Relaxed structures: In0.5Al0.5As0.5625P0.4375/InAs0.625P0.375 on InP(001)

Each layer is strained to the substrate's lattice, and an alloy is one quasirandom cell.

A superlattice of the two layers (Al10As30In38P18), relaxed in r2SCAN:
96
Lattice="8.3226 0 0 0 8.3226 0 0 0 35.4344" pbc="T T T"
In 4.102 4.22 0.734
In 0.031 8.298 0.732
Al 4.136 8.266 0.675
In 0.074 4.202 0.758
As 6.125 8.305 2.098
As 6.245 4.17 2.207
As 2.207 8.21 2.196
P 2.092 4.272 2.302
In 2.1 2.092 3.642
In 6.229 2.044 3.686
Al 2.111 6.223 3.664
In 6.207 6.269 3.721
P 0.123 6.334 4.99
P 0.014 1.989 5.098
P 4.032 6.222 5.108
As 4.152 2.101 5.259
Al 0.047 8.292 6.344
In 0.036 4.194 6.428
Al 4.118 8.233 6.412
Al 4.129 4.254 6.491
As 6.26 8.192 7.648
P 6.147 4.283 7.757
As 2.065 8.308 7.772
P 2.181 4.178 7.868
Al 2.113 2.102 9.085
In 6.195 2.089 9.089
Al 2.061 6.222 9.121
Al 6.263 6.217 9.117
P 0.006 6.213 10.336
As 0.108 2.109 10.457
As 4.156 6.333 10.459
As 4.035 1.992 10.59
In 0.077 4.25 11.949
In 0.043 8.239 11.874
In 4.083 4.207 12.003
Al 4.117 8.279 11.961
As 6.167 8.301 13.299
As 6.261 4.17 13.417
As 2.154 8.183 13.437
P 2.06 4.29 13.542
In 2.041 2.09 14.847
In 6.287 2.041 14.889
Al 2.085 6.216 14.93
In 6.226 6.268 14.934
P 4.048 6.242 16.291
P 0.102 6.26 16.267
P 0.014 2.057 16.373
As 4.152 2.072 16.368
In 0.019 4.192 17.77
In 4.141 4.221 17.827
In 0.033 8.284 17.82
In 4.126 8.257 17.845
As 6.255 4.197 19.337
As 2.066 4.179 19.382
As 2.074 8.299 19.432
As 6.245 8.281 19.362
In 2.08 2.097 20.931
In 6.242 2.09 20.872
In 2.106 6.219 20.99
In 6.217 6.227 20.967
As 4.177 2.104 22.468
As 8.306 2.108 22.471
P 4.168 6.214 22.469
As 8.316 6.218 22.506
In 4.165 8.274 23.943
In 8.319 0.011 24.004
In 4.166 4.206 24.028
In 8.319 4.155 24.091
P 2.099 4.177 25.524
P 6.224 4.178 25.528
As 2.099 8.312 25.529
As 6.224 8.31 25.535
In 2.124 2.129 27.018
In 6.2 2.129 27.017
In 2.08 6.199 27.065
In 6.244 6.198 27.063
P 4.164 2.102 28.519
As 8.321 2.107 28.539
P 4.165 6.228 28.523
P 8.32 6.217 28.536
In 4.173 0.007 29.958
In 4.167 4.161 29.999
In 8.312 8.277 30.02
In 8.319 4.21 30.092
As 2.104 8.315 31.53
As 6.22 0.002 31.573
As 2.121 4.18 31.597
As 6.203 4.17 31.618
In 2.105 2.061 33.101
In 2.161 6.275 33.138
In 6.216 2.073 33.164
In 6.158 6.263 33.165
As 0.011 6.242 34.594
As 4.129 1.994 34.749
As 0.029 2.096 34.66
P 4.147 6.338 34.725
